Relaxed crystal structures

Cu2GeO5 (R-3m), relaxed in r2SCAN:
{"group": "R-3m", "cell": {"a": 2.886, "c": 38.624}, "sites": [["Cu", "6c", 0, 0, 0.1334], ["Ge", "3a", 0, 0, 0], ["O", "3b", 0, 0, 0.5], ["O", "6c", 0, 0, 0.224], ["O", "6c", 0, 0, 0.3088]]}

Cu2GeO5 (P21/m), relaxed in r2SCAN:
{"group": "P2_1/m", "cell": {"a": 5.901, "b": 5.703, "c": 6.04, "beta": 107.97}, "sites": [["Ge", "2e", 0.0106, 0.25, 0.005], ["Cu", "2b", 0.5, 0, 0], ["Cu", "2c", 0, 0, 0.5], ["O", "2e", 0.3485, 0.25, 0.09], ["O", "2e", 0.6703, 0.25, 0.9391], ["O", "4f", 0.03, -0.003, 0.2071], ["O", "2e", 0.19, 0.25, 0.5728]]}

Cu2GeO5 (Pnma), relaxed in r2SCAN:
{"group": "Pnma", "cell": {"a": 5.598, "b": 13.768, "c": 4.854}, "sites": [["Cu", "8d", 0.0882, 0.0543, 0.2213], ["O", "8d", 0.1759, 0.9521, -0.001], ["O", "8d", 0.919, 0.1411, 0.4231], ["Ge", "4c", 1.0061, 0.25, 0.5807], ["O", "4c", 0.8155, 0.25, 0.8692]]}

Cu2GeO5 (P-1), relaxed in r2SCAN:
{"group": "P-1", "cell": {"a": 7.37, "b": 8.161, "c": 5.804, "alpha": 90.47, "beta": 101.03, "gamma": 106.06}, "sites": [["Cu", "2i", 0.3177, 0.7036, 0.4556], ["Cu", "2i", 0.3045, 0.7012, 0.9525], ["Cu", "2i", 0.0989, 0.3884, 0.6403], ["Cu", "2i", 0.1042, 0.912, 0.1605], ["Ge", "2i", 0.2959, 0.0603, 0.7076], ["Ge", "2i", 0.294, 0.3362, 0.1879], ["O", "2i", 0.0992, 0.1478, 0.1309], ["O", "2i", 0.1151, 0.6762, 0.1753], ["O", "2i", 0.2841, 0.4602, 0.9421], ["O", "2i", 0.2913, 0.9343, 0.9526], ["O", "2i", 0.0981, 0.1487, 0.6549], ["O", "2i", 0.1143, 0.6323, 0.6404], ["O", "2i", 0.2931, 0.4538, 0.4428], ["O", "2i", 0.2998, 0.9436, 0.4536], ["O", "2i", 0.5017, 0.262, 0.2435], ["O", "2i", 0.501, 0.2421, 0.7569]]}

Cu2GeO5 (P1), relaxed in r2SCAN:
{"group": "P1", "cell": {"a": 5.044, "b": 2.927, "c": 61.377, "alpha": 90.98, "beta": 91.51, "gamma": 90.31}, "sites": [["Ge", "1a", 0.52, 0.5, 0.023], ["Ge", "1a", 0.3127, 0.5354, 0.0971], ["Ge", "1a", 0.4963, 0.5554, 0.1643], ["Ge", "1a", 0.3489, 0.5845, 0.232], ["Ge", "1a", 0.5413, 0.6042, 0.2997], ["Ge", "1a", 0.3923, 0.6334, 0.3675], ["Ge", "1a", 0.5847, 0.6531, 0.4352], ["Ge", "1a", 0.4365, 0.6822, 0.5028], ["Ge", "1a", 0.6221, 0.7015, 0.5712], ["Cu", "1a", 0.9581, 0.0179, 0.0574], ["Cu", "1a", 0.8947, 0.0454, 0.13], ["Cu", "1a", 0.9243, 0.0698, 0.198], ["Cu", "1a", 0.9447, 0.0944, 0.2658], ["Cu", "1a", 0.967, 0.1188, 0.3336], ["Cu", "1a", 0.9887, 0.1432, 0.4013], ["Cu", "1a", 1.0101, 0.1677, 0.469], ["Cu", "1a", 1.0447, 0.1922, 0.5379], ["Cu", "1a", 1.0507, 0.2133, 0.6014], ["Cu", "1a", 0.0061, -0.0122, -0.0014], ["Cu", "1a", 0.0031, 0.9541, 0.9498], ["Cu", "1a", 0.0067, 0.9358, 0.9024], ["Cu", "1a", 0.0041, -0.0875, 0.8549], ["Cu", "1a", 0.0025, 0.8964, 0.8099], ["Cu", "1a", 0.4984, 0.4687, 0.9734], ["Cu", "1a", 0.5062, 0.4453, 0.926], ["Cu", "1a", 0.5061, 0.4237, 0.8788], ["Cu", "1a", 0.5024, 0.4038, 0.8309], ["O", "1a", 0.3511, 0.0014, 0.0307], ["O", "1a", 0.5106, 0.0374, 0.0976], ["O", "1a", 0.2984, 0.0536, 0.1645], ["O", "1a", 0.5469, 0.0863, 0.2321], ["O", "1a", 0.3433, 0.1025, 0.2998], ["O", "1a", 0.5904, 0.1352, 0.3676], ["O", "1a", 0.3867, 0.1513, 0.4353], ["O", "1a", 0.6347, 0.1841, 0.503], ["O", "1a", 0.4311, 0.199, 0.5688], ["O", "1a", 0.7963, 0.5111, 0.0415], ["O", "1a", 0.1245, 0.5248, 0.0728], ["O", "1a", 0.1048, 0.543, 0.1194], ["O", "1a", 0.6868, 0.5478, 0.1409], ["O", "1a", 0.7078, 0.5645, 0.1875], ["O", "1a", 0.1407, 0.5752, 0.2088], ["O", "1a", 0.1549, 0.592, 0.2553], ["O", "1a", 0.7349, 0.5967, 0.2765], ["O", "1a", 0.75, 0.6135, 0.323], ["O", "1a", 0.1836, 0.6242, 0.3443], ["O", "1a", 0.1988, 0.6409, 0.3908], ["O", "1a", 0.779, 0.6456, 0.412], ["O", "1a", 0.7928, 0.6624, 0.4585], ["O", "1a", 0.2272, 0.673, 0.4796], ["O", "1a", 0.2448, 0.6894, 0.5262], ["O", "1a", 0.8466, 0.6952, 0.5499], ["O", "1a", 0.8167, 0.7096, 0.5959], ["O", "1a", 0.2667, 0.7168, 0.6068], ["O", "1a", 0.2494, 0.4918, -0.004], ["O", "1a", 0.7399, 0.4836, -0.0012], ["O", "1a", 0.2523, 0.4532, 0.9488], ["O", "1a", 0.7537, 0.4525, 0.9507], ["O", "1a", 0.2547, 1.4434, 0.9018], ["O", "1a", 0.7587, 1.4282, 0.903], ["O", "1a", 0.2561, 0.4143, 0.8546], ["O", "1a", 0.7523, 0.4095, 0.8555], ["O", "1a", 0.2367, 0.3994, 0.8091], ["O", "1a", 0.769, 0.3931, 0.8104], ["O", "1a", 0.573, 0.2075, 0.6446], ["O", "1a", 0.8103, 0.2095, 0.6427], ["O", "1a", 1.1801, 0.7102, 0.6782], ["O", "1a", 0.3767, 0.7106, 0.6898], ["O", "1a", 0.6962, 0.2256, 0.7286], ["O", "1a", 0.886, 0.2204, 0.7171], ["O", "1a", 1.0093, 0.8864, 0.7651], ["O", "1a", 0.2121, 0.8837, 0.7551]]}

Cu2GeO5 (P1), relaxed in r2SCAN:
{"group": "P1", "cell": {"a": 2.882, "b": 6.148, "c": 44.995, "alpha": 88.2, "beta": 89, "gamma": 89.97}, "sites": [["Cu", "1a", 0, 0, 0], ["Cu", "1a", 0.0002, 0.2614, 0.8388], ["Cu", "1a", 0.0257, 0.016, 0.7851], ["Cu", "1a", 0.0399, 0.7737, 0.731], ["Cu", "1a", 0.0538, 0.2955, 0.621], ["Cu", "1a", 0.0579, 0.751, 0.9464], ["Cu", "1a", 0.0592, 0.5327, 0.6761], ["Cu", "1a", 0.0687, 0.5036, 0.8926], ["Cu", "1a", 0.142, 0.1221, 0.2897], ["Cu", "1a", 0.5075, 0.5091, 0.9988], ["Cu", "1a", 0.5098, 0.5161, 0.7849], ["Cu", "1a", 0.5322, 0.2749, 0.7312], ["Cu", "1a", 0.5335, 0.7612, 0.839], ["Cu", "1a", 0.545, 0.2471, 0.9465], ["Cu", "1a", 0.5469, 0.0037, 0.8923], ["Cu", "1a", 0.5485, 0.0359, 0.6776], ["Cu", "1a", 0.5553, 0.8023, 0.622], ["Cu", "1a", 0.9682, 0.2852, 0.0497], ["Ge", "1a", 0.0678, 0.9653, 0.5585], ["Ge", "1a", 0.0871, 0.4753, 0.4914], ["Ge", "1a", 0.1063, 0.9884, 0.4204], ["Ge", "1a", 0.1246, 0.4999, 0.3534], ["Ge", "1a", 0.5684, 0.4707, 0.5615], ["Ge", "1a", 0.5875, 0.9769, 0.4896], ["Ge", "1a", 0.6059, 0.4878, 0.4222], ["Ge", "1a", 0.6254, 0.9963, 0.3505], ["Ge", "1a", 0.6433, 0.5579, 0.2845], ["O", "1a", 0.0675, 0.2714, 0.5634], ["O", "1a", 0.069, 0.6604, 0.5583], ["O", "1a", 0.0871, 0.7811, 0.4911], ["O", "1a", 0.0875, 0.1713, 0.4891], ["O", "1a", 0.1059, 0.294, 0.4221], ["O", "1a", 0.1062, 0.6821, 0.4207], ["O", "1a", 0.1245, 0.8006, 0.3541], ["O", "1a", 0.1252, 0.1979, 0.3509], ["O", "1a", 0.1462, 0.6972, 0.2733], ["O", "1a", 0.1604, 0.0303, 0.2229], ["O", "1a", 0.1623, 0.195, 0.2076], ["O", "1a", 0.4337, 0.1668, 0.1307], ["O", "1a", 0.4345, 0.0114, 0.1476], ["O", "1a", 0.4654, 0.1134, 0.0593], ["O", "1a", 0.4713, 0.4652, 0.0391], ["O", "1a", 0.4935, 0.0647, 0.8502], ["O", "1a", 0.4996, 0.4574, 0.8273], ["O", "1a", 0.4999, 0.8065, 0.0028], ["O", "1a", 0.5007, 0.2046, 0.9897], ["O", "1a", 0.5271, 0.8201, 0.7966], ["O", "1a", 0.5314, 0.212, 0.7736], ["O", "1a", 0.5408, 0.5789, 0.7427], ["O", "1a", 0.5468, 0.9693, 0.7194], ["O", "1a", 0.5492, 0.11, 0.6367], ["O", "1a", 0.5603, 0.4889, 0.6049], ["O", "1a", 0.5597, 0.947, 0.5848], ["O", "1a", 0.5612, 0.946, 0.9347], ["O", "1a", 0.5616, 0.3408, 0.6891], ["O", "1a", 0.562, 0.5493, 0.9571], ["O", "1a", 0.5637, 0.7271, 0.6635], ["O", "1a", 0.5668, 0.3073, 0.904], ["O", "1a", 0.5756, 0.9824, 0.5316], ["O", "1a", 0.5777, 0.7002, 0.8811], ["O", "1a", 0.5797, 0.4623, 0.5185], ["O", "1a", 0.5944, 0.4859, 0.4642], ["O", "1a", 0.5989, 0.9784, 0.4476], ["O", "1a", 0.6136, 0.9991, 0.3938], ["O", "1a", 0.6176, 0.4876, 0.3793], ["O", "1a", 0.6325, 0.5139, 0.3247], ["O", "1a", 0.6364, 0.9811, 0.3103], ["O", "1a", 0.6469, 0.2954, 0.2711], ["O", "1a", 0.7505, 0.6404, 0.1927], ["O", "1a", 0.7607, 0.5627, 0.1684], ["O", "1a", 0.9575, 0.7587, 0.0959], ["O", "1a", 0.9593, 0.5636, 0.0995]]}

Cu2GeO5 (C2/c), relaxed in r2SCAN:
{"group": "C2/c", "cell": {"a": 9.607, "b": 4.967, "c": 6.975, "beta": 111.98}, "sites": [["Ge", "4a", 0, 0, 0], ["Cu", "8f", 0.1254, 0.4881, 0.2176], ["O", "4e", 0, 0.8155, 0.25], ["O", "8f", 0.0821, 0.3316, 0.4505], ["O", "8f", 0.1841, 0.8521, 0.6462]]}

Cu2GeO5 (Pm), relaxed in r2SCAN:
{"group": "Pm", "cell": {"a": 6.143, "b": 2.844, "c": 48.867, "beta": 93.67}, "sites": [["Ge", "1a", 0, 0, 0], ["Ge", "1b", 0.5, 0.5, -0.0001], ["Ge", "1a", 0.5288, 0, 0.0645], ["Ge", "1b", 0.0271, 0.5, 0.0636], ["Ge", "1a", 0.0542, 0, 0.1273], ["Ge", "1b", 0.5495, 0.5, 0.1297], ["Ge", "1a", 0.4711, 0, 0.9354], ["Ge", "1b", 0.9729, 0.5, 0.9364], ["Ge", "1a", 0.9458, 0, 0.8727], ["Ge", "1b", 0.4503, 0.5, 0.8702], ["Cu", "1a", 0.7367, 0, 0.1849], ["Cu", "1b", 0.2321, 0.5, 0.1862], ["Cu", "1a", 0.5107, 0, 0.2351], ["Cu", "1b", 1.0015, 0.5, 0.2368], ["Cu", "1a", 0.0736, 0, 0.297], ["Cu", "1a", 0.6148, 0, 0.3582], ["Cu", "1b", 0.1148, 0.5, 0.3582], ["Cu", "1a", 0.1545, 0, 0.4194], ["Cu", "1a", 0.7083, 0, 0.4806], ["Cu", "1b", 0.2156, 0.5, 0.4799], ["Cu", "1a", 0.2626, 0, 0.8148], ["Cu", "1b", 0.7656, 0.5, 0.814], ["Cu", "1a", 0.4938, 0, 0.7653], ["Cu", "1b", 0.0029, 0.5, 0.7631], ["Cu", "1a", 0.9307, 0, 0.7028], ["Cu", "1a", 0.3907, 0, 0.6409], ["Cu", "1b", 0.8898, 0.5, 0.6417], ["Cu", "1a", 0.9423, 0, 0.5855], ["Cu", "1a", 0.4709, 0, 0.5291], ["Cu", "1b", 0.9646, 0.5, 0.5294], ["O", "1a", 0.3051, 0, -0.0006], ["O", "1a", 0.695, 0, 0.0007], ["O", "1b", 0.0169, 0.5, 0.0249], ["O", "1b", 0.9832, 0.5, 0.9752], ["O", "1a", 0.2232, 0, 0.065], ["O", "1a", 0.8327, 0, 0.0629], ["O", "1a", 0.7768, 0, 0.9351], ["O", "1a", 0.1674, 0, 0.9373], ["O", "1b", 0.5112, 0.5, 0.0395], ["O", "1b", 0.5491, 0.5, 0.0899], ["O", "1b", 0.4888, 0.5, 0.9606], ["O", "1b", 0.4509, 0.5, 0.9102], ["O", "1a", 0.3585, 0, 0.1267], ["O", "1a", 0.7492, 0, 0.1318], ["O", "1a", 0.6414, 0, 0.8734], ["O", "1a", 0.2508, 0, 0.8682], ["O", "1b", 0.0293, 0.5, 0.1024], ["O", "1b", 0.0798, 0.5, 0.1516], ["O", "1b", 0.9706, 0.5, 0.8976], ["O", "1b", 0.92, 0.5, 0.8485], ["O", "1b", 0.5388, 0.5, 0.1701], ["O", "1b", 0.9323, 0.5, 0.1989], ["O", "1b", 0.461, 0.5, 0.8299], ["O", "1b", 0.0658, 0.5, 0.8011], ["O", "1b", 0.3092, 0.5, 0.2249], ["O", "1b", 0.7021, 0.5, 0.2428], ["O", "1b", 0.6947, 0.5, 0.775], ["O", "1b", 0.3028, 0.5, 0.7576], ["O", "1b", 0.4196, 0.5, 0.3525], ["O", "1b", 0.8101, 0.5, 0.364], ["O", "1b", 0.5849, 0.5, 0.6466], ["O", "1b", 0.1946, 0.5, 0.6353], ["O", "1b", 0.5141, 0.5, 0.474], ["O", "1b", 0.9123, 0.5, 0.4899], ["O", "1b", 0.6637, 0.5, 0.5365], ["O", "1b", 0.2684, 0.5, 0.5193], ["O", "1b", 0.0993, 0.5, 0.273], ["O", "1b", 1.0509, 0.5, 0.3208], ["O", "1b", 0.9068, 0.5, 0.7267], ["O", "1b", -0.0472, 0.5, 0.6789], ["O", "1b", 0.1788, 0.5, 0.3956], ["O", "1b", 0.1267, 0.5, 0.4433], ["O", "1b", 0.8268, 0.5, 0.6042], ["O", "1b", 1.055, 0.5, 0.5664], ["O", "1a", 0.4908, 0, 0.2888], ["O", "1a", 0.6497, 0, 0.3048], ["O", "1a", 0.5782, 0, 0.4117], ["O", "1a", 0.7362, 0, 0.4279], ["O", "1a", 0.3557, 0, 0.6948], ["O", "1a", 0.5134, 0, 0.711]]}

Cu2GeO5 (Pm), relaxed in r2SCAN:
{"group": "Pm", "cell": {"a": 6.151, "b": 2.903, "c": 50.248, "beta": 91.34}, "sites": [["Ge", "1a", 0.5, 0, 0.001], ["Ge", "1b", 0.0039, 0.5, 0.9983], ["Ge", "1a", 0.0079, 0, 0.0607], ["Ge", "1b", 0.5085, 0.5, 0.0623], ["Ge", "1a", 0.5172, 0, 0.1241], ["Ge", "1b", 0.0156, 0.5, 0.1224], ["Ge", "1a", 0.0235, 0, 0.184], ["Ge", "1b", 0.5175, 0.5, 0.1868], ["Ge", "1b", 0.4461, 0.5, 0.9394], ["Ge", "1b", -0.0794, 0.5, 0.6749], ["Cu", "1a", 0.8803, 0, 0.9439], ["Cu", "1a", 0.6868, 0, 0.24], ["Cu", "1b", 0.1821, 0.5, 0.2407], ["Cu", "1a", 0.4441, 0, 0.2889], ["Cu", "1b", 0.9415, 0.5, 0.29], ["Cu", "1a", 0.1932, 0, 0.3377], ["Cu", "1b", 0.6923, 0.5, 0.3378], ["Cu", "1a", 0.9409, 0, 0.3856], ["Cu", "1b", 0.4408, 0.5, 0.3857], ["Cu", "1a", 0.6886, 0, 0.4335], ["Cu", "1b", 0.1886, 0.5, 0.4335], ["Cu", "1a", 0.4362, 0, 0.4813], ["Cu", "1b", 0.9362, 0.5, 0.4813], ["Cu", "1a", 0.1838, 0, 0.5291], ["Cu", "1b", 0.684, 0.5, 0.5291], ["Cu", "1a", 0.9319, 0, 0.5771], ["Cu", "1b", 0.4317, 0.5, 0.5769], ["Cu", "1a", 0.6766, 0, 0.6256], ["Cu", "1b", 0.1814, 0.5, 0.6251], ["Cu", "1a", 0.4291, 0, 0.6719], ["O", "1a", 0.1992, 0, 0.0015], ["O", "1a", 0.802, 0, 0.9988], ["O", "1b", 0.488, 0.5, 0.9753], ["O", "1b", 0.5104, 0.5, 0.0241], ["O", "1a", 0.3143, 0, 0.0611], ["O", "1a", 0.7023, 0, 0.0622], ["O", "1b", 0.9991, 0.5, 0.0369], ["O", "1b", 0.0161, 0.5, 0.085], ["O", "1a", 0.2115, 0, 0.1239], ["O", "1a", 0.8214, 0, 0.1221], ["O", "1b", 0.5084, 0.5, 0.0999], ["O", "1b", 0.5288, 0.5, 0.1483], ["O", "1a", 0.3285, 0, 0.1838], ["O", "1a", 0.717, 0, 0.1886], ["O", "1b", 1.0076, 0.5, 0.16], ["O", "1b", 0.0415, 0.5, 0.2074], ["O", "1a", 0.3088, 0, 0.9295], ["O", "1b", 0.7086, 0.5, 0.9273], ["O", "1b", 0.0212, 0.5, 0.9624], ["O", "1b", 0.4942, 0.5, 0.2256], ["O", "1b", 0.8745, 0.5, 0.2533], ["O", "1b", 0.2493, 0.5, 0.278], ["O", "1b", 0.637, 0.5, 0.3001], ["O", "1b", 0.9971, 0.5, 0.3277], ["O", "1b", 0.3892, 0.5, 0.3477], ["O", "1b", 0.7444, 0.5, 0.3757], ["O", "1b", 0.1375, 0.5, 0.3955], ["O", "1b", 0.4919, 0.5, 0.4236], ["O", "1b", 0.8853, 0.5, 0.4433], ["O", "1b", 0.2395, 0.5, 0.4715], ["O", "1b", 0.6329, 0.5, 0.4912], ["O", "1b", -0.0128, 0.5, 0.5193], ["O", "1b", 0.3804, 0.5, 0.539], ["O", "1b", 0.7355, 0.5, 0.5671], ["O", "1b", 0.1279, 0.5, 0.5872], ["O", "1b", 0.4858, 0.5, 0.6146], ["O", "1b", 0.881, 0.5, 0.6368], ["O", "1b", 0.2273, 0.5, 0.6624], ["O", "1b", 0.6256, 0.5, 0.6776], ["O", "1a", -0.0245, 0, 0.6932], ["O", "1a", 0.3911, 0, 0.7259], ["O", "1a", 0.5339, 0, 0.7428], ["O", "1b", 1.0893, 0.5, 0.7567], ["O", "1b", 0.2145, 0.5, 0.7755], ["O", "1a", 0.6119, 0, 0.8106], ["O", "1a", 0.7843, 0, 0.7997], ["O", "1a", 0.8584, 0, 0.8663], ["O", "1b", 0.1905, 0.5, 0.8364], ["O", "1b", 0.3087, -0.5, 0.8559], ["O", "1a", 0.9875, 0, 0.8847]]}

Cu2GeO5 (P-1), relaxed in r2SCAN:
{"group": "P-1", "cell": {"a": 2.845, "b": 10.701, "c": 11.149, "alpha": 97.48, "beta": 96.66, "gamma": 99.09}, "sites": [["Cu", "2i", 0.114, 0.4299, 0.3769], ["Cu", "2i", 0.1955, 0.0636, 0.8866], ["Cu", "2i", 0.3812, 0.7067, 0.4201], ["Cu", "2i", 0.5063, 0.1684, 0.2957], ["Ge", "2i", 0.0896, 0.6962, 0.9376], ["Ge", "2i", 0.353, 0.4037, 0.8107], ["O", "2i", 0.1501, 0.909, 0.5765], ["O", "2i", -0.0523, 0.1494, 0.5356], ["O", "2i", 0.0529, 0.479, 0.1451], ["O", "2i", 0.2211, 0.8691, 0.0158], ["O", "2i", 0.241, 0.7062, 0.2445], ["O", "2i", 0.3877, 0.004, 0.2086], ["O", "2i", 0.3231, 0.4478, 0.6442], ["O", "2i", 0.3902, 0.3464, 0.9635], ["O", "2i", 0.4363, 0.6821, 0.5874], ["O", "2i", 0.4335, 0.2673, 0.1613]]}
